Relaxed structures: amorphous Zr61Hf20Y19 oxide

A learned potential made each cell by melting and quenching, and DFT then relaxed it at 0 K.

A cell of the glass, with its volume free (Hf7O65Y6Zr21), relaxed in r2SCAN+rVV10:
99
Lattice="10.6984 0 0 0 10.6984 0 0 0 10.6984" pbc="T T T"
O 5.99 10.535 0.046
O 6.026 2.621 0.11
Hf 8.001 1.42 0.187
Y 6.883 4.767 0.202
O 10.039 1.234 0.389
O 1.592 10.243 0.38
O 8.509 3.338 0.524
O 8.995 6.101 0.645
O 3.649 1.137 0.856
Zr 1.504 7.937 0.984
O 0.805 4.031 1.466
O 6.67 7.744 1.499
Y 1.456 1.54 1.606
O 3.155 3.507 1.605
Zr 4.754 6.803 1.682
O 4.412 8.979 1.719
Zr 4.894 2.454 1.831
Zr 9.599 4.33 1.888
O 5.517 4.667 1.926
O 2.772 6.493 1.989
O 7.452 1.007 2.059
Zr 6.381 9.847 2.061
O 10.458 7.924 2.207
Zr 8.457 7.325 2.302
O 7.879 5.328 2.63
O 2.076 8.969 2.767
O 8.225 9.401 2.85
O 10.677 0.243 2.852
O 5.179 0.636 3.071
O 9.284 2.741 3.169
Y 1.96 4.832 3.292
O 2.648 0.947 3.409
Zr 8.891 0.685 3.562
Zr 3.726 9.812 3.644
O 5.208 6.411 3.69
Hf 0.36 9.154 3.733
O 10.462 5.212 3.753
O 5.672 3.001 3.866
Hf 6.499 4.828 4.002
O 5.815 9.104 4.034
O 1.246 2.929 4.224
O 8.159 7.222 4.416
Hf 10.066 3.322 5.032
O 7.292 0.387 5.076
O 8.25 4.416 5.133
O 0.504 7.728 5.144
O 9.428 9.568 5.059
Zr 5.529 1.514 5.238
O 3.445 8.417 5.167
O 9.648 1.385 5.348
Hf 2.188 1.472 5.316
O 2.988 5.237 5.292
Hf 7.346 8.872 5.342
O 1.26 10.373 5.405
O 3.939 0.252 5.451
Zr 4.416 6.733 5.512
Zr 9.792 6.362 5.59
O 5.886 5.223 5.987
O 3.901 2.578 6.186
O 10.663 4.762 6.378
O 5.82 7.969 6.599
O 6.646 2.547 6.701
Zr 0.109 9.339 6.766
Zr 8.229 0.993 6.935
O 1.416 2.696 6.883
O 8.316 6.381 7.013
O 9.147 2.869 7.144
Zr 2.942 4.169 7.073
Hf 7.682 4.454 7.162
Y 4.032 9.563 7.154
O 5.95 0.139 7.343
O 8.209 9.532 7.263
O 3.625 6.559 7.634
O 10.665 7.369 7.556
O 1.909 9.053 7.757
O 10.296 0.21 8.026
Zr 0.03 3.568 8.27
O 1.53 5.027 8.365
Zr 5.531 6.764 8.603
Y 5.265 2.058 8.661
O 6.4 4.853 8.694
Zr 1.784 7.2 8.66
O 3.714 0.478 8.794
O 9.151 4.686 8.847
O 7.567 1.256 8.907
O 3.739 3.724 8.932
O 5.001 8.806 9.044
Zr 6.902 9.678 8.987
Y 9.23 6.832 9.205
O 7.242 7.647 9.253
O 1.123 2.862 9.861
O 0.13 8.282 10.018
Zr 10.52 10.348 9.973
O 2.865 8.185 10.184
O 8.533 9.972 10.333
Zr 2.293 4.294 10.487
O 1.389 6.146 10.493
O 4.973 6.19 10.471
Zr 3.768 10.112 10.46

A cell of the glass, with its volume free (Hf7O65Y6Zr21), relaxed in r2SCAN+rVV10:
99
Lattice="10.8433 0 0 0 10.8433 0 0 0 10.8433" pbc="T T T"
O 0.826 3.062 0.037
O 1.194 8.118 0.052
O 5.448 1.108 0.264
O 5.82 9.431 0.436
Y 9.674 6.949 0.548
Y 9.452 2.6 0.609
O 6.941 3.312 0.717
O 9.692 9.168 0.706
Zr 5.742 7.425 0.816
O 3.654 8.196 0.798
O 2.003 5.572 0.858
O 0.22 0.537 0.977
O 7.575 6.718 1.073
O 2.919 0.89 1.337
O 8.215 0.884 1.536
O 9.341 4.739 1.561
Hf 3.561 4.475 1.742
O 5.308 5.545 1.686
Zr 4.241 10.102 1.683
Zr 6.399 1.818 2.035
Zr 1.996 7.53 1.986
Hf 7.354 4.881 2.056
Zr 9.498 10.41 2.273
O 0.141 6.914 2.439
O 4.774 2.998 2.641
Zr 1.351 1.351 2.664
Y 0.374 4.734 2.745
O 5.496 8.314 2.708
O 10.476 2.496 2.819
O 2.203 3.352 2.849
O 2.594 9.377 2.785
O 5.592 0.091 2.964
O 3.034 6.138 3.015
O 7.615 3.074 3.192
O 8.561 8.936 3.321
O 0.281 10.645 3.641
O 7.157 5.738 3.803
Zr 6.753 9.423 4.012
O 2.731 0.966 4.087
Y 5.001 6.566 4.216
O 8.661 0.543 4.375
Zr 9.128 2.61 4.528
Hf 3.813 2.721 4.473
O 10.082 4.641 4.656
Zr 2.413 9.863 4.867
O 4.447 4.61 5.024
O 3.877 8.476 4.966
Y 8.587 6.59 5.197
O 6.494 7.87 5.2
O 5.351 2.026 5.435
O 0.819 8.563 5.36
Zr 10.146 10.208 5.518
O 2.367 3.369 5.729
O 10.68 2.268 5.859
O 6.358 10.241 5.884
O 1.84 5.983 6.092
O 9.102 8.571 6.107
O 8.14 2.7 6.295
Zr 0.555 4.219 6.331
O 3.757 10.632 6.293
O 1.085 10.833 6.409
Zr 6.776 1.284 6.5
Hf 4.95 8.875 6.669
Zr 3.468 4.919 6.789
O 4.623 6.743 6.823
O 7.632 5.843 6.963
O 10.279 6.145 7.004
O 8.989 0.125 7.097
Hf 0.969 7.511 7.103
O 2.59 8.718 7.615
Zr 2.567 0.014 7.881
Zr 9.98 1.711 7.925
O 10.222 3.742 7.909
O 6.562 8.277 7.905
O 1.947 4.089 8.06
Zr 8.533 8.806 8.102
O 4.85 4.53 8.197
Hf 6.063 6.212 8.222
O 6.211 1.422 8.395
Zr 8.955 5.252 8.48
O 10.707 8.882 8.472
O 4.549 9.679 8.676
O 3.432 1.598 8.819
O 2.069 6.608 8.849
O 0.722 0.874 9.012
O 7.154 4.827 9.337
O 8.652 7.169 9.273
O 8.903 2.126 9.473
O 8.016 10.148 9.464
Hf 3.125 8.159 9.61
Y 5.587 3.12 9.706
Zr 6.123 10.609 9.66
Zr 1.456 4.829 9.85
O 4.919 7.025 9.789
O 10.42 5.406 9.987
O 2.377 10.169 9.982
Zr 0.294 9.841 10.251
Zr 2.294 1.701 10.417
O 3.487 3.536 10.764

A cell of the glass, with its volume free (Hf6O66Y8Zr21), relaxed in r2SCAN+rVV10:
101
Lattice="11.0119 0 0 0 11.0119 0 0 0 11.0119" pbc="T T T"
O 7.73 5.205 0.022
Hf 11 7.183 0.025
O 5.585 10.401 0.004
O 7.428 1.282 0.34
Y 0.414 3.09 0.542
O 4.196 1.549 0.601
Zr 3.996 3.655 0.65
O 9.223 10.544 0.812
Zr 7.406 6.966 0.973
O 0.816 8.8 1.207
Zr 7.281 10.119 1.17
Y 7.872 3.391 1.264
O 5.408 7.328 1.296
O 9.524 7.084 1.396
Zr 3.883 10.675 1.424
Zr 0.024 10.723 1.613
O 5.646 3.944 1.729
O 2.282 3.86 1.785
O 10.019 4.019 1.973
O 2.124 0.338 2.214
O 0.888 6.285 2.48
O 7.502 8.561 2.579
O 5.595 10.536 2.609
O 10.73 1.419 2.712
O 7.746 5.533 2.704
O 3.325 8.915 2.763
Zr 9.811 5.781 2.905
Hf 1.501 8.205 3.052
O 7.698 2.64 3.371
Y 5.385 8.243 3.441
Zr 1.51 4.37 3.624
O 0.38 9.802 3.582
O 8.353 10.93 3.655
Zr 6.314 4.607 3.877
O 4.979 6.12 3.962
Y 6.055 1.109 4.097
Zr 9.325 1.574 4.154
Zr 1.738 0.532 4.255
O 1.93 2.55 4.29
O 5.059 3.095 4.266
O 9.701 7.288 4.381
Zr 8.564 8.941 4.449
O 10.736 4.714 4.527
O 3.805 0.862 4.9
O 1.972 7.401 4.876
O 2.879 4.694 5.025
O 6.967 8.046 5.097
O 10.964 1.03 5.348
O 7.643 4.548 5.488
Hf 3.719 6.425 5.641
Zr 3.647 2.895 5.739
O 4.48 8.306 5.792
O 6.153 10.905 5.785
O 1.97 10.181 5.853
O 8.182 1.591 5.972
Y 9.531 5.811 6.154
O 8.939 9.666 6.353
O 5.304 5.773 6.668
Zr 1.542 8.252 6.732
Y 4.187 10.371 6.706
O 2.287 1.757 6.912
O 5.533 3.061 6.881
Hf 7.545 3.205 7.059
Zr 6.272 7.653 7.119
Zr 0.573 0.563 7.239
O 10.9 7.181 7.239
Hf 7.589 10.923 7.214
O 2.591 6.538 7.328
O 8.186 7.164 7.39
O 9.416 4.211 7.635
O 3.291 3.929 7.775
O 6.188 9.498 7.83
O 0.299 9.628 7.775
O 2.879 9.004 8.172
O 10.152 1.346 8.274
Zr 9.542 8.493 8.337
O 4.508 0.666 8.531
Zr 5.17 4.802 8.529
O 7.334 1.499 8.582
O 7.127 4.391 8.683
Zr 3.058 2.076 8.813
O 5.565 6.846 8.936
O 8.608 10.244 8.949
O 1.782 0.476 9.035
Y 1.937 5.307 9.085
Hf 9.057 4.844 9.531
O 9.463 6.846 9.65
Zr 1.656 9.561 9.658
O 4.905 3.022 9.775
Zr 9.248 0.906 10.035
Zr 5.791 1.145 10.03
O 10.745 8.911 10.016
O 1.891 7.279 10.147
O 2.146 3.239 10.175
O 3.898 5.325 10.288
O 0.083 5.107 10.378
O 9.329 3.005 10.482
Y 4.251 7.603 10.476
O 7.494 8.596 10.934
O 0.125 0.938 10.984
O 3.171 9.562 10.966

A cell of the glass, with its volume free (Hf7O65Y6Zr21), relaxed in r2SCAN+rVV10:
99
Lattice="10.7647 0 0 0 10.7647 0 0 0 10.7647" pbc="T T T"
O 6.667 6.734 0.044
Zr 10.369 0.926 0.305
O 8.373 10.446 0.345
O 8.664 4.978 0.408
O 6.804 3.37 0.633
O 2.21 10.195 0.648
O 1.31 7.329 0.755
O 9.021 7.848 0.858
O 5.76 1 0.988
O 4.226 7.481 0.99
O 8.895 2.009 1.117
Zr 10.199 6.187 1.118
O 2.35 4.423 1.234
Y 4.651 9.932 1.349
Y 4.737 3.276 1.482
O 6.675 8.93 1.512
O 10.519 10.177 1.811
Zr 8.243 3.745 2.071
Zr 2.736 6.527 2.143
O 1.017 1.68 2.235
Zr 8.662 9.485 2.207
O 10.424 4.426 2.286
Y 6.23 6.849 2.444
Hf 1.635 10.632 2.587
O 4.58 5.379 2.671
Hf 1.384 3.548 2.922
O 3.594 0.243 3.039
O 7.987 5.622 2.957
O 0.102 6.878 3.096
O 6.425 2.954 3.153
O 2.984 8.155 3.308
O 3.421 2.939 3.467
O 7.848 10.754 3.598
O 2.264 5.346 3.737
O 8.983 2.993 3.863
O 5.785 8.512 4.102
O 8.896 8.502 4.082
O 0.9 9.963 4.341
Zr 7.488 1.842 4.403
Y 9.645 5.073 4.473
Hf 3.95 4.627 4.649
Zr 0.115 8.072 4.674
Zr 3.997 1.318 4.802
O 0.61 3.632 4.775
O 5.256 6.097 5.117
Hf 3.984 8.322 5.073
O 5.881 0.658 5.162
Hf 7.305 9.375 5.215
O 2.135 1.427 5.522
O 1.944 7.971 5.831
O 3.502 10.11 5.772
O 4.602 3.085 5.865
O 8.031 4.866 6.009
O 10.457 6.538 5.956
Hf 1.411 10.409 6.335
O 7.541 2.341 6.381
O 2.699 4.901 6.363
O 7.827 7.694 6.406
O 8.216 10.7 6.438
Zr 1.233 3.014 6.602
Zr 6.65 6.098 6.584
O 10.489 9.232 6.718
O 5.89 9.584 6.791
O 4.129 7.537 6.975
O 0.14 1.119 7.082
Zr 6.415 0.889 7.272
Zr 2.288 6.631 7.41
O 0.007 4.132 7.622
Zr 9.552 7.109 7.682
Y 8.761 3.449 7.78
O 4.497 1.038 7.921
Zr 4.355 9.455 8.107
Zr 9.449 10.596 8.068
O 2.422 2.727 8.241
Y 4.48 3.544 8.248
O 2.259 10.169 8.21
O 5.717 5.481 8.277
O 8.331 5.659 8.487
O 0.645 7.34 8.546
O 8.838 8.634 8.797
O 6.727 2.899 8.888
O 3.007 5.339 9.018
O 7.143 10.763 8.963
O 9.227 1.596 9.242
O 3.067 7.935 9.152
O 5.719 8.294 9.177
Zr 2.857 1.009 9.56
O 0.032 10.17 9.687
Zr 4.602 6.689 9.899
Zr 1.747 4.009 10.045
Hf 7.01 4.897 10.03
Zr 1.401 8.695 10.029
O 4.269 10.334 9.978
Zr 7.438 8.675 10.248
O 1.13 2.021 10.339
O 3.779 2.578 10.34
O 0.277 5.187 10.322
Zr 7.269 1.455 10.564
O 5.011 4.841 10.618

A cell of the glass, with its volume free (Hf7O65Y6Zr21), relaxed in r2SCAN+rVV10:
99
Lattice="10.8006 0 0 0 10.8006 0 0 0 10.8006" pbc="T T T"
Y 10.289 1.719 0.032
O 6.789 4.366 0.147
Zr 5.012 5.593 0.054
O 1.03 8.408 0.139
O 2.797 5.797 0.273
Zr 5.989 2.331 0.436
O 10.596 5.599 0.53
Zr 2.77 2.482 0.613
Zr 8.639 6.255 0.625
O 5.939 0.259 0.783
O 3.566 8.829 0.832
Zr 1.861 10.225 0.808
O 6.478 6.956 0.921
O 9.158 8.117 1.123
O 10.414 10.406 1.313
O 1.553 1.251 1.706
O 4.428 2.148 1.871
O 5.007 5.03 2.042
O 9.976 2.403 2.099
Zr 1.144 5.608 2.06
O 7.022 2.319 2.163
O 2.17 3.725 2.242
O 8.127 5.201 2.296
Hf 5.71 0.601 2.847
O 1.711 9.265 2.845
Zr 3.692 8.4 2.869
Zr 10.408 9.138 2.856
Hf 6.412 6.218 2.958
O 2.761 6.542 3.086
O 10.73 7.091 3.069
Zr 8.531 3.2 3.177
Zr 0.853 2.371 3.328
O 7.163 10.184 3.3
O 3.967 10.421 3.31
O 0.024 4.582 3.42
O 5.591 8 3.381
Y 4.122 3.577 3.641
O 0.407 0.271 3.951
O 7.896 7.02 4.245
O 5.347 1.9 4.36
O 9.331 9.253 4.502
O 2.475 1.764 4.592
O 5.301 5.435 4.567
O 8.271 1.875 4.659
Zr 9.79 6.13 4.651
Hf 2.257 10.449 4.691
O 8.562 4.508 4.816
Zr 7.294 8.96 4.823
O 2.479 4.325 4.989
O 3.261 8.405 4.989
O 10.569 2.557 5.074
Zr 2.902 6.289 5.156
O 1.014 6.57 5.645
O 5.696 9.948 5.695
Y 10.033 0.167 5.844
O 0.938 9.526 6.081
Zr 5.004 1.219 6.209
Hf 8.776 2.99 6.269
Zr 1.327 3.122 6.334
O 4.838 3.623 6.445
O 3.441 10.57 6.408
Zr 5.871 5.459 6.533
O 9.592 7.035 6.567
O 4.092 6.6 6.783
O 6.545 7.484 6.759
O 8.171 9.672 6.838
O 6.755 1.535 6.916
O 1.103 1.302 7.021
Zr 4.534 8.777 6.961
O 10.432 4.012 7.125
O 7.545 4.385 7.151
Hf 0.694 7.87 7.202
O 9.16 1.382 7.487
O 2.214 4.122 7.912
Zr 8.255 7.792 7.915
O 3.971 1.691 8.007
O 2.634 8.731 8.203
Zr 7.589 0.324 8.316
Zr 4.056 3.606 8.303
Y 2.341 0.217 8.376
O 5.479 9.874 8.445
O 10.143 8.636 8.496
O 5.567 5.03 8.678
O 1.248 6.593 8.683
Hf 7.604 4.084 9.155
Y 0.334 4.654 9.184
O 8.397 6.121 9.348
O 6.806 2.181 9.387
O 7.764 8.914 9.559
O 9.336 3.48 9.83
O 4.587 7.307 9.753
O 0.689 10.754 9.906
O 8.798 0.364 9.995
Hf 2.532 7.475 9.962
O 1.253 2.958 10.215
O 4.341 3.479 10.398
Zr 9.791 9.404 10.37
O 3.134 0.639 10.528
Y 5.731 9.069 10.544

A cell of the glass, with its volume free (Hf7O63Y6Zr20), relaxed in r2SCAN+rVV10:
96
Lattice="10.5038 0 0 0 10.5038 0 0 0 10.5038" pbc="T T T"
Zr 5.61 1.869 0.031
Zr 8.293 4.051 0.031
O 1.968 0.064 0.081
O 7.12 0.396 0.08
O 10.358 4.262 0.164
O 3.036 5.228 0.475
O 9.016 2.128 0.581
Hf 0.343 8.896 0.565
O 4.425 9.174 0.63
O 5.211 3.906 0.675
O 1.85 2.619 1.046
O 6.9 8.391 1.284
O 4.19 1.565 1.466
O 0.495 6.444 1.708
Zr 3.523 3.698 1.879
O 5.02 6.579 1.905
Y 8.482 6.902 1.871
Zr 2.283 0.55 2.04
O 6.671 2.191 1.98
Zr 10.349 2.906 1.952
O 8.612 4.469 2.05
Y 8.186 0.464 2.097
O 9.419 9.045 2.101
Zr 5.115 8.664 2.38
O 1.456 9.15 2.387
O 0.325 0.958 2.524
O 6.269 10.244 3.04
O 3.739 10.107 3.198
O 3.033 5.115 3.3
Hf 7.267 3.644 3.431
O 5.172 3.723 3.387
Hf 5.129 1.334 3.538
O 3.014 2.157 3.474
O 8.918 2.325 3.52
O 0.71 3.847 3.488
O 7.009 5.841 3.628
Y 0.969 5.956 3.759
Zr 0.014 9.173 3.845
Zr 4.863 5.792 3.893
O 9.451 7.29 3.946
O 4.289 7.772 4.158
O 6.73 1.961 4.648
O 8.828 10.199 4.636
Zr 1.844 2.91 4.934
O 1.496 7.821 4.916
Zr 3.284 9.274 5.108
O 1.476 10.426 5.064
O 4.423 0.516 5.361
O 7.769 4.233 5.44
Zr 8.259 6.288 5.364
Hf 8.577 1.622 5.481
O 6.694 7.852 5.681
O 0.173 2.164 5.8
O 10.153 5.572 5.849
O 4.794 5.487 5.895
O 1.959 4.694 5.969
Zr 7.83 9.3 6.49
O 2.935 2.416 6.568
O 9.284 7.736 6.805
O 6.849 0.477 6.937
O 5.346 2.996 6.918
Zr 1.173 6.991 6.852
O 4.245 8.839 6.875
O 9.435 0.096 7.047
Hf 0.913 0.379 6.993
Hf 5.194 7.013 7.185
Zr 4.704 1.117 7.283
O 8.54 2.627 7.26
O 7.177 6.088 7.296
Zr 6.968 4.011 7.448
Zr 3.539 4.266 7.416
O 1.342 8.913 7.44
Y 0.004 3.925 7.488
O 3.048 6.528 7.544
O 2.698 0.489 8.057
O 0.409 1.825 8.479
O 5.155 5.109 8.48
O 0.286 6.117 8.468
O 7.475 8.597 8.463
O 8.717 4.732 8.638
Zr 8.75 6.844 8.631
O 1.936 4.017 8.753
Y 8.693 1.062 9.001
O 5.113 0.129 9.098
O 4.072 2.47 9.119
Y 3.156 9.045 9.077
O 5.032 7.571 9.206
O 7.01 2.877 9.353
Zr 2.136 1.999 9.518
Zr 6.266 9.138 10.026
O 9.83 10.09 9.984
O 1.742 7.753 10.115
Hf 1.189 5.809 10.403
O 9.488 7.388 10.395
Zr 5.1 5.816 10.491
O 7.208 5.866 10.499
